Relaxed structures: amorphous SiO2/HfO2 with an oxide layer of 75% Sr and 25% Gd

Each slab has the added oxide between SiO2 below and HfO2 above. Learned potentials melted, quenched and relaxed it. DFT then relaxed only its middle, for up to 12 steps.

A slab (Gd2Hf24O105Si24Sr6), relaxed in r2SCAN:
161
Lattice="10.5 0 0 0 10.5 0 0 0 29" pbc="T T F"
O 6.786 10.088 5.13
O 9.535 0.22 5.335
O 4.285 0.281 5.323
O 1.712 0.873 5.258
O 4.627 8.132 5.389
O 4.343 5.45 5.636
O 7.779 2.079 5.689
O 3.583 2.873 5.682
O 2.183 6.984 5.704
Si 5.308 9.598 5.74
Si 8.001 0.454 5.868
Si 3.167 1.306 5.891
O 9.868 6.897 6.014
Si 0.483 0.132 6.07
Si 3.774 6.914 6.101
O 8.024 4.979 6.281
O 0.832 9.074 6.343
Si 4.42 4.039 6.464
Si 0.841 7.464 6.492
Si 7.532 3.424 6.613
O 5.934 3.531 6.671
Si 8.569 6.41 6.903
O 7.524 7.674 7.145
O 5.565 9.463 7.337
O 7.997 10.326 7.397
O 0.487 0.898 7.516
O 3.092 1.121 7.496
O 3.866 6.94 7.745
Si 7.041 9.083 7.899
O 8.294 2.97 7.964
O 3.903 4.361 7.979
O 1.005 6.893 8.016
O 9.058 6.115 8.414
Si 1.804 0.98 8.461
Si 3.947 5.738 8.852
Si 10.432 6.598 9.186
O 1.964 10.106 9.319
O 1.706 2.229 9.506
Si 7.973 2.657 9.538
O 7.349 9.03 9.453
O 9.968 10.029 9.596
O 5.371 5.623 9.708
O 7.801 1.087 9.907
O 2.866 5.969 10.007
Si 8.441 10.094 10.053
O 6.719 3.457 10.159
O 0.206 7.821 10.235
O 0.221 5.365 10.254
O 9.296 3.098 10.354
Si 0.874 9.602 10.462
Si 5.85 4.634 10.904
Si 1.568 2.014 11.104
Si 10.07 4.21 11.194
O 0.715 0.67 11.397
Gd 1.733 6.775 11.648
O 1.846 8.943 11.643
O 8.542 9.589 11.574
O 4.597 3.962 11.714
O 3.012 1.884 11.821
O 0.826 3.326 11.815
O 6.705 5.379 12.054
O 5.989 8.682 12.184
O 9.181 4.865 12.333
Si 7.501 8.774 12.582
Si 4.005 2.856 12.746
Sr 4.189 10.067 12.747
O 8.259 7.343 12.913
Sr 9.513 1.005 13.102
Si 7.945 5.723 13.065
O 4.998 1.847 13.461
O 1.032 5.863 13.54
O 7.767 9.95 13.713
O 3.061 3.49 13.941
Hf 1.252 4.179 14.481
O 10.373 2.77 14.624
O 7.906 5.346 14.608
O 0.179 10.189 14.753
O 3.035 9.896 14.993
O 5.638 9.991 15.106
Si 7.279 9.97 15.268
Si 1.504 9.861 15.602
Sr 9.726 7.018 15.704
Sr 4.163 1.826 15.821
O 7.691 0.923 15.89
O 7.922 8.641 15.864
O 1.382 4.698 16.328
O 1.445 8.396 16.345
Gd 9.843 1.569 16.399
Hf 4.508 9.049 16.434
O 1.511 0.656 16.645
O 5.173 7.345 16.714
Sr 6.915 4.563 16.966
O 5.649 2.495 17.64
O 8.518 6.072 17.809
O 5.76 10.015 17.789
O 8.414 2.644 17.908
Sr 7.215 8.05 18.029
O 3.301 9.654 18.024
O 8.659 10.267 18.013
O 0.522 2.626 18.06
O 3.033 2.764 18.135
O 3.055 6.19 18.149
Hf 7.058 1.12 18.265
Hf 1.767 4.508 18.332
Hf 1.927 7.948 18.32
O 0.521 6.623 18.456
Hf 1.738 1.01 18.668
O 0.826 9.552 18.86
O 5.493 4.704 19.193
Hf 4.561 2.905 19.476
Hf 9.572 2.84 19.623
Hf 9.424 6.078 19.567
O 0.303 4.492 19.702
Hf 4.375 6.275 19.673
O 5.465 7.992 19.703
Hf 4.571 9.813 19.667
Hf 9.586 9.951 19.711
O 5.631 1.1 19.791
O 0.268 1.155 20.015
O 8.722 8.04 20.02
O 3.125 0.936 20.095
O 8.231 1.102 20.101
O 3.081 4.489 20.094
O 8.316 4.453 20.14
O 2.947 8.029 20.11
O 9.494 2.777 21.749
O 9.492 6.276 21.75
O 4.243 2.781 21.753
O 4.244 6.28 21.752
O 4.243 9.778 21.752
O 9.492 9.776 21.75
O 1.715 2.777 21.948
O 6.965 2.776 21.947
O 1.715 6.279 21.947
O 6.964 6.276 21.945
O 1.715 9.779 21.948
O 6.964 9.777 21.945
Hf 2.827 1.028 22.236
Hf 8.077 1.027 22.232
Hf 2.828 4.53 22.236
Hf 8.078 4.527 22.232
Hf 2.829 8.029 22.235
Hf 8.077 8.027 22.233
Hf 0.24 2.776 23.336
Hf 5.492 2.777 23.337
Hf 0.24 6.276 23.335
Hf 5.491 6.276 23.336
Hf 0.241 9.776 23.336
Hf 5.491 9.776 23.337
O 4.194 1.03 23.71
O 9.443 1.03 23.707
O 4.194 4.534 23.712
O 9.444 4.529 23.708
O 4.194 8.03 23.711
O 9.443 8.028 23.707
O 1.386 1.026 23.76
O 6.636 1.027 23.758
O 1.384 4.527 23.758
O 6.636 4.526 23.758
O 1.386 8.027 23.76
O 6.637 8.026 23.756

A slab (Gd2Hf24O105Si24Sr6), relaxed in r2SCAN:
161
Lattice="10.5 0 0 0 10.5 0 0 0 29" pbc="T T F"
O 10.209 9.089 5.263
O 5.078 9.391 5.328
O 7.659 10.104 5.253
O 9.969 1.146 5.351
O 5.818 1.536 5.368
O 4.571 6.675 5.444
O 2.568 8.235 5.463
O 1.618 2.688 5.613
Si 6.171 0 5.829
O 4.926 4.071 5.815
Si 9.177 10.267 5.783
O 2.42 5.132 5.855
Si 4.148 8.184 5.918
O 7.561 3.459 6.003
Si 1.2 8.951 5.977
O 1.77 10.483 5.989
Si 0.911 1.338 6.12
Si 6.017 2.934 6.207
Si 4.015 5.354 6.232
Si 1.333 4.062 6.448
O 10.188 4.301 6.455
Si 8.727 3.839 7.092
O 0.701 8.116 7.281
O 9.097 10.41 7.423
O 6.209 0.022 7.459
O 4.386 8.223 7.54
O 0.667 1.459 7.719
O 5.759 2.565 7.778
O 4.184 5.686 7.841
O 1.819 3.884 7.97
O 8.077 5.046 7.953
O 8.884 2.545 8.065
Si 9.695 1.157 8.309
Si 5.887 1.155 8.569
Si 4.749 7.035 8.6
O 6.361 6.863 8.81
Si 0.97 7.788 8.816
O 1.512 6.266 8.888
Si 2.346 4.924 9.046
Si 7.414 5.688 9.335
O 4.565 0.837 9.438
O 2.121 8.782 9.384
O 10.145 8.139 9.592
O 7.075 1.312 9.691
O 9.879 0.68 9.803
O 4.03 7.201 10.03
O 8.755 6.122 10.097
O 2.966 4.483 10.364
O 6.576 4.911 10.522
Si 9.123 7.579 10.712
Si 3.021 8.337 10.65
Si 4.369 0.55 11.043
O 7.868 8.45 11.063
O 3.852 9.545 11.221
Si 7.097 1.381 11.335
Si 10.006 0.579 11.397
O 3.335 1.646 11.635
O 5.799 0.51 11.791
O 2.067 7.715 11.811
O 0.625 1.659 11.86
O 0.014 9.636 11.897
O 8.506 0.872 11.96
O 6.796 2.816 11.982
Si 6.557 4.433 12.126
O 10.027 7.213 12.071
Si 2.057 1.434 12.65
Si 0.67 8.296 12.558
Sr 2.724 4.79 12.688
O 5.185 4.818 12.942
O 7.83 5.045 13.014
O 2.108 10.467 13.22
Sr 7.599 7.773 13.324
O 2.187 2.641 13.699
O 0.85 8.216 14.139
O 10.063 4.26 14.551
Si 8.582 4.974 14.566
O 8.854 6.546 14.878
O 4.588 10.497 14.882
Gd 2.271 9.654 15.244
Sr 4.38 2.312 15.261
O 6.354 7.875 15.291
O 7.542 4.293 15.609
Sr 0.623 6.289 15.65
Gd 0.939 2.845 15.689
Sr 5.311 5.768 15.67
O 2.563 4.348 15.89
O 3.548 7.97 15.954
O 2.356 1.137 16.085
Hf 5.226 9.216 16.103
Sr 8.162 7.783 17.297
O 9.364 2.531 17.533
O 9.526 5.671 17.457
O 6.605 9.908 17.486
O 9.38 9.933 17.514
O 1.552 9.414 17.568
O 6.802 2.525 17.721
O 4.058 2.637 17.657
O 6.72 5.834 17.662
O 4.092 6.08 17.756
O 1.597 6.186 17.837
O 4.041 9.703 17.762
O 1.515 2.734 17.863
Hf 8.06 4.281 17.882
Hf 2.842 0.948 18.117
Hf 8.164 0.894 18.11
Hf 2.859 4.415 18.09
Hf 2.891 7.825 18.13
Hf 0.154 9.553 19.147
Hf 0.098 6.052 19.237
O 9.669 7.816 19.207
Hf 0.104 2.634 19.317
Hf 5.463 2.636 19.258
Hf 5.542 6.122 19.272
Hf 5.522 9.619 19.318
O 4.347 0.911 19.508
O 4.332 4.342 19.5
O 9.466 4.286 19.491
O 4.343 7.893 19.476
O 1.561 0.807 19.638
O 9.537 0.886 19.573
O 6.784 7.904 19.649
O 6.876 0.797 19.719
O 6.857 4.314 19.681
O 1.558 4.393 19.716
O 1.633 7.94 19.733
O 0.422 2.607 21.357
O 5.673 2.609 21.361
O 0.427 6.11 21.36
O 5.676 6.108 21.36
O 0.425 9.612 21.36
O 5.676 9.611 21.362
O 2.951 2.609 21.559
O 8.201 2.608 21.557
O 2.955 6.107 21.558
O 8.204 6.108 21.555
O 2.954 9.609 21.558
O 8.203 9.609 21.564
Hf 1.84 0.858 21.843
Hf 7.09 0.858 21.846
Hf 1.84 4.358 21.844
Hf 7.09 4.358 21.844
Hf 1.842 7.858 21.844
Hf 7.091 7.858 21.846
Hf 4.426 2.608 22.948
Hf 9.677 2.607 22.945
Hf 4.428 6.107 22.947
Hf 9.677 6.107 22.945
Hf 4.428 9.608 22.947
Hf 9.68 9.607 22.948
O 0.475 0.859 23.317
O 5.724 0.86 23.319
O 0.473 4.358 23.315
O 5.723 4.357 23.317
O 0.475 7.86 23.316
O 5.724 7.856 23.318
O 3.282 0.859 23.37
O 8.534 0.86 23.372
O 3.281 4.359 23.373
O 8.532 4.358 23.368
O 3.284 7.859 23.369
O 8.533 7.855 23.372

A slab (Gd2Hf24O105Si24Sr6), relaxed in r2SCAN:
161
Lattice="10.5 0 0 0 10.5 0 0 0 30" pbc="T T F"
O 7.376 3.233 5.409
O 6.539 0.26 5.817
Si 7.037 1.801 6.194
O 9.09 5.178 6.309
Si 7.638 4.477 6.45
O 6.461 5.6 6.363
O 8.537 1.467 6.722
O 4.227 7.091 6.823
O 10.352 9.984 6.778
O 5.668 2.308 6.934
O 6.605 8.215 6.881
O 0.634 2.072 7.002
O 10.481 7.232 7.037
Si 6.073 9.755 7.033
Si 5.798 6.813 7.192
O 4.453 9.65 7.17
Si 9.944 0.983 7.308
O 2.06 8.692 7.304
O 3.15 3.108 7.399
O 0.946 4.693 7.411
Si 10.15 5.696 7.434
Si 3.575 8.362 7.64
Si 0.469 8.68 7.554
Si 1.544 3.213 7.74
O 7.687 3.846 7.948
Si 4.573 2.698 8.06
O 6.627 10.364 8.449
O 5.784 6.479 8.799
O 9.738 0.863 8.909
O 9.519 5.755 8.928
O 4.537 1.378 9.016
O 5.279 3.87 8.974
O 0.088 8.867 9.136
O 3.736 7.984 9.229
O 1.504 2.949 9.328
Si 6.876 3.673 9.332
Si 5.978 0.838 9.581
O 6.989 2.095 9.653
Si 0.04 10.295 9.842
O 1.531 0.382 9.98
Si 4.829 7.075 9.972
O 1.062 6.466 10.367
Si 9.899 6.309 10.454
Si 1.647 1.889 10.595
O 7.097 4.54 10.609
O 3.825 5.976 10.695
O 8.964 7.613 10.732
O 5.942 0.325 11.09
O 5.638 7.909 11.11
Si 2.249 5.961 11.343
O 9.908 9.961 11.266
O 3.014 1.927 11.405
Gd 4.31 3.691 11.389
O 0.334 2.038 11.598
O 2.248 4.432 11.77
O 9.76 5.506 11.918
Si 9.077 8.721 11.951
O 8.256 1.309 12.178
O 3.515 9.095 12.275
O 7.7 9.397 12.415
Si 6.848 0.425 12.532
Si 5.136 8.674 12.457
Si 9.809 1.359 12.722
Sr 7.943 3.856 12.697
O 2.22 6.823 12.719
O 5.547 4.333 13.067
O 9.821 7.879 13.126
O 6.208 1.862 13.34
O 5.648 9.949 13.312
Si 3.086 7.953 13.432
Si 9.633 6.289 13.49
O 10.303 0.092 13.593
O 4.71 7.478 13.581
O 3.738 2.674 13.77
O 9.764 2.496 13.916
Gd 3.27 0.479 14.001
Sr 1.457 3.661 13.95
O 8.142 5.966 14.009
Si 5.286 3.049 14.053
O 0.221 5.67 14.489
O 2.573 8.742 14.685
O 1.622 1.172 15.432
Sr 6.289 6.415 15.401
O 7.859 0.691 15.51
Hf 9.806 0.744 15.451
O 5.624 3.623 15.53
O 4.633 0.505 15.598
O 10.038 9.393 16.311
O 2.746 3.85 16.44
O 6.874 8.729 16.5
Hf 6.227 0.3 16.633
O 10.057 2.338 16.761
Sr 0.143 5.215 16.922
Sr 1.91 9.079 16.935
Hf 1.802 2.208 17.192
Hf 4.635 3.519 17.302
Hf 8.558 8.674 17.422
O 6.094 2.052 17.715
O 8.744 6.648 17.66
O 3.566 1.903 17.986
O 5.013 5.423 17.966
O 1.288 6.964 18.032
O 1.155 0.567 18.204
O 8.556 0.225 18.261
O 5.261 10.178 18.381
Hf 9.638 2.401 18.74
O 0.837 3.28 18.678
O 8.698 4.134 19.002
Hf 5.064 1.347 19.446
O 7.903 8.331 19.44
O 2.607 8.931 19.546
O 4.885 3.382 19.574
Hf 8.448 6.039 19.565
Hf 1.383 7.349 19.873
Hf 1.512 0.034 20.033
Hf 4.854 5.229 19.965
O 0.033 9.028 19.995
Sr 5.052 8.594 20.086
Hf 8.606 10.058 20.126
O 10.094 1.117 20.439
O 6.566 6.182 20.428
O 6.799 0.747 20.496
O 3.299 0.928 20.526
O 3.26 6.387 20.455
O 10.164 6.355 20.476
O 1.468 4.915 22.173
O 4.962 4.916 22.172
O 8.465 4.92 22.167
O 1.462 10.166 22.17
O 4.971 10.167 22.168
O 8.461 10.168 22.171
O 1.464 2.191 22.37
O 4.967 2.191 22.364
O 8.465 2.196 22.355
O 1.467 7.441 22.366
O 4.965 7.443 22.362
O 8.464 7.444 22.363
Hf 3.214 1.079 22.653
Hf 6.717 1.076 22.653
Hf 10.212 1.078 22.654
Hf 3.216 6.326 22.658
Hf 6.714 6.328 22.653
Hf 10.215 6.329 22.653
Hf 8.465 3.662 23.749
Hf 1.465 3.664 23.758
Hf 4.967 3.661 23.755
Hf 1.465 8.912 23.753
Hf 4.966 8.912 23.753
Hf 8.464 8.913 23.754
O 3.214 4.954 24.132
O 6.713 4.953 24.123
O 10.213 4.956 24.125
O 3.215 10.205 24.122
O 6.714 10.205 24.129
O 10.21 10.206 24.126
O 3.217 2.513 24.181
O 6.719 2.511 24.178
O 10.21 2.514 24.18
O 3.217 7.765 24.181
O 6.713 7.762 24.18
O 10.215 7.764 24.179

A slab (Gd2Hf24O105Si24Sr6), relaxed in r2SCAN:
161
Lattice="10.5 0 0 0 10.5 0 0 0 29" pbc="T T F"
O 6.931 1.698 5.141
O 6.355 4.455 5.371
O 7.755 9.486 5.366
O 8.863 3.273 5.49
O 6.727 7.056 5.641
O 9.401 7.14 5.729
Si 7.271 3.165 5.785
Si 6.895 0.259 5.943
O 5.298 10.439 5.945
O 0.881 2.665 5.979
Si 8.002 7.991 6.027
O 4.234 6.1 6.056
Si 5.842 5.8 6.186
O 1.516 6.285 6.194
O 3.029 1.208 6.563
Si 10.006 3.238 6.628
O 3.01 3.944 6.586
Si 10.464 6.344 6.735
Si 2.876 5.554 6.779
Si 2.219 2.569 6.897
Si 4.367 0.51 7.149
O 10.113 4.796 7.074
O 7.133 3.147 7.398
O 7.339 0.576 7.502
O 8.03 8.326 7.612
O 6.109 5.636 7.774
O 9.803 2.257 7.946
O 5.075 1.674 8.051
O 4.183 9.731 8.111
O 10.271 7.116 8.159
Si 6.678 1.872 8.269
O 2.779 5.827 8.379
O 1.797 2.549 8.477
Si 8.895 7.682 8.817
O 5.668 7.778 9.082
Si 6.353 6.333 9.201
Si 0.347 2.71 9.333
Si 4.748 9.03 9.439
O 7.96 6.525 9.496
Si 2.497 4.878 9.707
O 6.87 2.374 9.787
O 1.004 4.281 9.909
O 9.274 8.777 9.923
O 3.739 3.783 10.065
O 9.435 3.239 10.242
O 5.723 10.096 10.247
O 0.686 1.382 10.297
O 5.751 5.534 10.468
O 3.599 8.512 10.463
O 8.552 0.79 10.595
Si 8.194 2.356 10.7
O 3.038 5.833 10.973
Si 4.403 4.895 11.119
Si 8.974 9.843 11.069
Si 1.024 0.688 11.709
O 2.506 10.409 11.681
Si 6.169 10.013 11.812
O 10.355 9.989 11.941
Si 3.373 9.049 11.982
O 7.665 9.336 11.953
O 7.856 2.905 12.222
Sr 9.663 4.981 12.209
O 6.2 1.002 12.467
O 4.905 9.318 12.546
Sr 3.742 1.978 12.589
O 4.673 4.305 12.578
O 1.228 1.727 12.873
O 2.679 8.2 13.131
Si 7.292 1.86 13.385
O 8.483 6.689 13.514
O 0.721 4.663 13.85
O 8.497 0.954 13.899
Sr 9.418 8.983 14.133
O 6.496 2.487 14.646
Gd 4.781 5.048 14.698
Si 2.505 7.811 14.738
O 3.764 1.073 14.792
O 2.935 6.241 14.913
O 0.902 7.752 15
Si 8.015 6.577 15.075
Sr 1.4 2.063 15.26
O 6.782 5.54 15.357
Hf 0.789 5.618 15.46
O 7.541 8.095 15.578
O 3.291 8.72 15.796
O 9.373 6.109 15.883
Hf 8.738 1.252 15.993
Hf 5.186 1.468 15.998
O 9.668 2.987 15.966
O 4.311 3.442 15.975
O 10.121 10.472 15.968
O 6.903 0.262 16.228
O 1.43 4.185 16.655
Sr 7.264 3.992 17.288
Hf 6.784 8.925 17.397
Sr 0.1 8.634 17.612
O 1.982 7.047 17.703
O 1.477 1.873 17.843
O 5.335 7.522 17.791
Hf 3.477 8.513 17.811
O 4.852 10.122 17.82
O 8.711 1.945 17.935
O 5.332 2.252 17.897
Gd 3.217 3.418 18.088
Hf 10.459 3.367 18.054
O 8.347 7.877 18.074
O 9.268 4.883 18.418
O 2.204 9.764 18.565
O 7.114 10.219 19
O 1.345 4.351 19.18
O 3.782 5.173 19.178
O 6.823 5.251 19.152
Hf 5.382 0.965 19.416
O 10.238 10.227 19.403
Hf 1.469 0.8 19.523
Hf 1.863 6.186 19.512
Hf 8.549 6.452 19.463
Hf 8.652 0.882 19.613
Hf 5.313 6.4 19.558
O 3.453 1.807 19.862
O 0.003 7.132 19.898
O 3.492 7.619 19.92
O 10.371 2.244 19.971
O 6.927 2.075 20.074
O 6.896 7.578 20.134
O 1.693 0.996 21.647
O 5.196 0.997 21.646
O 8.691 0.991 21.644
O 1.687 6.245 21.645
O 5.194 6.247 21.642
O 8.697 6.24 21.643
O 1.694 3.521 21.835
O 5.193 3.523 21.833
O 8.693 3.516 21.839
O 1.694 8.771 21.836
O 5.193 8.773 21.834
O 8.695 8.768 21.836
Hf 3.443 2.406 22.128
Hf 6.942 2.403 22.129
Hf 10.444 2.403 22.128
Hf 3.442 7.657 22.125
Hf 6.942 7.655 22.124
Hf 10.443 7.651 22.129
Hf 1.693 4.989 23.227
Hf 5.193 4.99 23.224
Hf 8.693 4.988 23.227
Hf 1.694 10.238 23.229
Hf 5.194 10.239 23.227
Hf 8.693 10.237 23.227
O 3.443 1.031 23.599
O 6.944 1.03 23.603
O 10.441 1.028 23.599
O 3.442 6.281 23.595
O 6.943 6.282 23.595
O 10.441 6.279 23.604
O 3.444 3.84 23.653
O 6.94 3.84 23.654
O 10.445 3.838 23.654
O 3.444 9.089 23.655
O 6.942 9.089 23.65
O 10.444 9.087 23.655

A slab (Gd2Hf24O105Si24Sr6), relaxed in r2SCAN:
161
Lattice="10.5 0 0 0 10.5 0 0 0 29" pbc="T T F"
O 0.493 5.216 5.145
O 2.573 7.153 5.333
O 10.473 7.84 5.588
O 10.097 2.412 5.748
Si 1.056 6.641 5.77
O 5.292 7.533 5.852
O 3.752 9.564 5.885
O 7.954 8.522 5.998
Si 0.107 3.94 6.137
O 7.368 5.939 6.213
Si 3.743 7.962 6.185
O 5.491 1.182 6.351
Si 6.806 7.455 6.468
Si 9.496 8.738 6.54
O 10.063 10.273 6.475
O 2.925 1.389 6.624
Si 4.159 0.345 6.777
O 1.523 3.655 6.841
O 8.011 1.134 6.885
Si 9.605 1.288 6.857
O 6.892 3.44 7.005
O 9.396 4.462 7.075
Si 7.82 4.749 7.238
Si 6.64 1.864 7.282
O 1.114 6.364 7.362
Si 2.595 2.684 7.514
O 3.295 7.754 7.749
O 3.906 3.559 7.834
O 6.683 7.696 8.08
O 9.544 8.254 8.101
O 5.128 5.672 8.302
O 4.412 10.347 8.313
O 10.08 1.79 8.351
Si 2.109 6.927 8.494
O 6.284 1.548 8.848
O 7.615 5.301 8.756
O 2.072 2.208 8.951
Si 4.027 4.717 8.954
Si 6.416 6.373 8.964
O 2.714 5.618 9.242
Si 5.614 0.153 9.44
O 1.205 7.835 9.53
Si 0.604 2.097 9.566
Si 10.032 7.966 9.608
O 7.025 9.882 9.699
O 0.335 3.558 10.221
O 4.489 3.994 10.328
O 9.47 6.628 10.285
O 6.061 6.703 10.487
O 9.528 9.249 10.474
O 0.553 1.034 10.772
O 4.924 0.388 10.867
Sr 6.943 3.165 11.029
Si 8.063 9.845 11.013
O 8.547 0.964 11.435
Si 0.793 3.891 11.757
Si 3.948 4.334 11.882
O 3.958 5.952 11.937
Si 9.393 6.076 11.881
Si 5.279 6.979 11.932
O 4.562 8.455 11.91
O 8.311 4.877 11.96
Si 10.088 1.196 12.11
O 2.413 3.723 12.07
O 0.416 5.396 12.095
O 7.343 9.057 12.14
Si 4.444 10.056 12.23
O 10.444 2.757 12.63
Sr 1.217 8.753 12.566
O 2.967 10.473 12.634
O 5.01 3.549 12.784
O 9.427 7.378 12.812
O 6.19 6.611 13.156
O 10.42 0.214 13.291
O 5.334 0.153 13.453
Sr 3.631 1.913 14.239
Gd 7.631 8.033 14.197
Sr 7.375 4.473 14.334
O 7.798 10.487 14.385
Si 6.282 0.172 14.833
O 9.556 5.625 14.836
O 1.553 8.268 14.803
O 5.918 1.613 15.495
Sr 0.225 3.723 15.511
Gd 9.654 0.183 15.556
Hf 0.143 7.087 15.568
O 9.292 8.55 15.574
O 5.923 9.325 15.712
O 6.982 6.186 15.777
O 1.954 2.01 15.93
O 8.563 2.492 15.92
O 1.659 5.695 16.128
Sr 3.396 8.73 16.332
O 8.161 0.119 17.334
Hf 7.2 2.028 17.266
O 0.203 0.489 17.565
O 6.007 3.807 17.607
Hf 6.895 5.818 17.627
O 0.124 7.187 17.617
O 5.434 7.47 17.687
O 5.804 0.495 17.897
Hf 1.756 1.707 17.856
O 0.815 3.777 17.924
O 2.984 0.073 18.017
Hf 6.812 9.169 18.036
Hf 1.622 5.82 18.07
O 7.962 7.446 18.124
O 8.534 4.866 18.27
O 2.693 7.58 18.347
O 8.483 2.195 18.913
O 3.363 2.409 18.945
O 3.368 5.268 18.972
Hf 9.515 0.386 19.185
Hf 4.763 3.822 19.246
Hf 4.428 0.589 19.263
Hf 9.789 3.768 19.251
Hf 4.329 7.173 19.293
Hf 9.602 7.63 19.284
O 8.209 9.349 19.537
O 0.452 1.974 19.744
O 5.786 5.649 19.7
O 0.274 5.71 19.747
O 5.354 9.121 19.661
O 0.261 9.175 19.748
O 5.724 2.142 19.84
O 4.449 0.388 21.386
O 9.7 0.385 21.381
O 4.45 3.891 21.388
O 9.701 3.886 21.378
O 4.449 7.387 21.388
O 9.698 7.385 21.378
O 1.729 0.384 21.585
O 6.979 0.384 21.572
O 1.731 3.883 21.582
O 6.98 3.884 21.573
O 1.73 7.386 21.583
O 6.976 7.382 21.58
Hf 0.617 2.134 21.867
Hf 5.865 2.133 21.863
Hf 0.617 5.634 21.863
Hf 5.862 5.632 21.871
Hf 0.616 9.133 21.866
Hf 5.864 9.134 21.866
Hf 3.204 0.384 22.973
Hf 8.45 0.382 22.964
Hf 3.202 3.884 22.974
Hf 8.453 3.881 22.963
Hf 3.202 7.384 22.975
Hf 8.453 7.38 22.965
O 4.5 2.137 23.34
O 9.748 2.136 23.338
O 4.499 5.635 23.35
O 9.748 5.631 23.335
O 4.501 9.136 23.344
O 9.749 9.13 23.338
O 2.057 2.134 23.399
O 7.306 2.131 23.387
O 2.056 5.635 23.394
O 7.307 5.63 23.392
O 2.058 9.135 23.398
O 7.308 9.135 23.387

A slab (Gd2Hf24O105Si24Sr6), relaxed in r2SCAN:
161
Lattice="10.5 0 0 0 10.5 0 0 0 29" pbc="T T F"
O 1.396 0.926 5.162
O 4.021 1.155 5.203
O 2.792 8.955 5.208
O 6.609 2.054 5.357
O 0.823 3.657 5.467
Si 2.76 0.124 5.622
O 9.337 1.757 5.609
O 4.731 3.863 5.732
O 4.261 6.503 5.659
Si 0.438 2.083 5.852
Si 5.057 2.26 5.89
Si 2.963 7.455 6.039
O 1.676 6.366 6.056
O 9.622 5.495 6.268
Si 7.914 2.068 6.362
Si 0.707 5.04 6.406
Si 5.08 5.308 6.457
O 6.716 5.609 6.47
Si 8.201 5.135 7.039
O 8.079 3.522 7.066
O 2.84 0.066 7.241
O 0.707 1.94 7.434
O 5.08 1.998 7.503
O 3.342 8.028 7.516
O 7.493 1.018 7.553
O 5.368 9.921 7.816
O 1.086 4.467 7.918
O 4.499 5.243 7.986
Si 3.788 9.513 8.009
Si 6.01 0.874 8.232
O 8.447 5.785 8.496
Si 0.792 3.009 8.637
O 9.275 8.183 8.936
O 9.617 0.323 9.377
O 2.062 2.595 9.53
Si 4.82 5.155 9.588
Si 8.885 6.781 9.641
O 1.157 8.988 9.582
O 3.582 9.721 9.608
O 10.1 2.916 9.695
O 6.193 4.289 9.745
O 5.747 0.993 9.819
Si 10.086 9.316 9.759
O 7.826 2.291 10.143
Si 9.284 1.649 10.275
O 3.614 4.43 10.374
O 5.022 6.55 10.383
O 10.008 6.003 10.591
Si 2.426 9.191 10.589
Si 2.718 3.165 10.895
Si 7.051 3.508 10.866
O 7.832 6.867 10.897
Si 5.213 1.438 11.269
O 2.995 7.824 11.256
O 9.748 9.065 11.312
O 3.693 1.938 11.351
O 8.054 4.399 11.74
O 9.499 1.164 11.823
Si 8.794 5.861 11.818
Si 4.468 7.206 11.782
O 1.957 10.114 11.809
O 6.026 2.739 11.869
O 1.823 3.628 12.125
Sr 1.407 6.067 12.334
O 5.582 8.288 12.287
O 5.36 0.315 12.389
Si 9.352 10.132 12.466
O 7.8 9.863 12.78
O 4.011 6.277 12.998
Si 6.207 9.586 13.044
O 9.426 6.141 13.207
Si 1.662 10.095 13.437
O 10.494 10.006 13.583
O 2.078 1.014 14.038
Sr 4.012 2.705 14.144
O 2.378 8.868 14.209
Sr 0.537 3.05 14.356
O 6.029 9.64 14.614
O 1.511 5.628 14.654
Gd 3.335 7.014 15.149
O 5.386 4.12 15.516
O 9.463 4.446 15.769
Sr 7.215 5.886 15.76
O 2.386 2.937 15.961
Hf 6.779 0.244 16.163
O 4.88 1.336 16.161
Hf 0.242 5.953 16.159
O 9.279 7.234 16.347
O 8.553 9.944 16.316
Sr 2.46 0.285 16.362
O 5.146 7.333 16.45
O 7.312 2.105 16.624
O 1.91 7.164 16.818
Hf 5.468 3.062 17.104
O 0.265 2.105 17.468
Gd 8.927 3.232 17.699
O 0.435 9.486 17.735
Hf 1.933 3.132 17.821
O 0.602 4.784 17.843
Hf 9.033 8.646 17.781
O 6.907 4.464 17.882
O 6.593 9.814 17.899
O 3.837 4.048 18.034
O 3.63 9.215 18.104
Hf 5.476 8.125 18.211
O 7.391 7.232 18.432
Hf 1.737 8.213 18.553
O 2.573 1.4 18.669
O 10.35 7.289 18.918
O 5.362 1.381 19.188
O 8.398 1.779 19.337
O 5.107 6.582 19.4
Sr 0.14 0.696 19.46
Hf 6.998 5.521 19.549
Hf 3.809 0.159 19.634
O 2.222 6.561 19.645
Hf 7.102 0.397 19.676
Hf 3.732 5.154 19.692
Hf 0.366 5.572 19.693
O 8.685 9.521 19.749
O 8.945 4.713 19.833
O 1.89 4.045 20.054
O 5.427 9.376 20.142
O 5.499 4.234 20.203
O 2.035 9.487 20.153
O 0.181 0.129 21.753
O 3.69 0.129 21.755
O 7.18 0.13 21.756
O 0.185 5.38 21.753
O 3.689 5.378 21.754
O 7.183 5.38 21.754
O 0.185 2.849 21.942
O 3.687 2.848 21.944
O 7.189 2.849 21.946
O 0.181 8.1 21.956
O 3.684 8.1 21.953
O 7.179 8.098 21.955
Hf 1.937 3.963 22.231
Hf 5.437 3.966 22.231
Hf 8.936 3.964 22.232
Hf 1.932 9.211 22.237
Hf 5.432 9.216 22.242
Hf 8.929 9.212 22.239
Hf 0.183 1.377 23.336
Hf 3.685 1.377 23.338
Hf 7.185 1.378 23.34
Hf 0.181 6.623 23.343
Hf 3.683 6.624 23.342
Hf 7.179 6.624 23.343
O 1.933 0.077 23.709
O 5.433 0.081 23.719
O 8.93 0.078 23.712
O 1.932 5.324 23.709
O 5.434 5.326 23.713
O 8.933 5.326 23.711
O 1.934 2.519 23.756
O 5.435 2.524 23.757
O 8.937 2.522 23.762
O 1.932 7.767 23.765
O 5.43 7.771 23.771
O 8.929 7.768 23.767
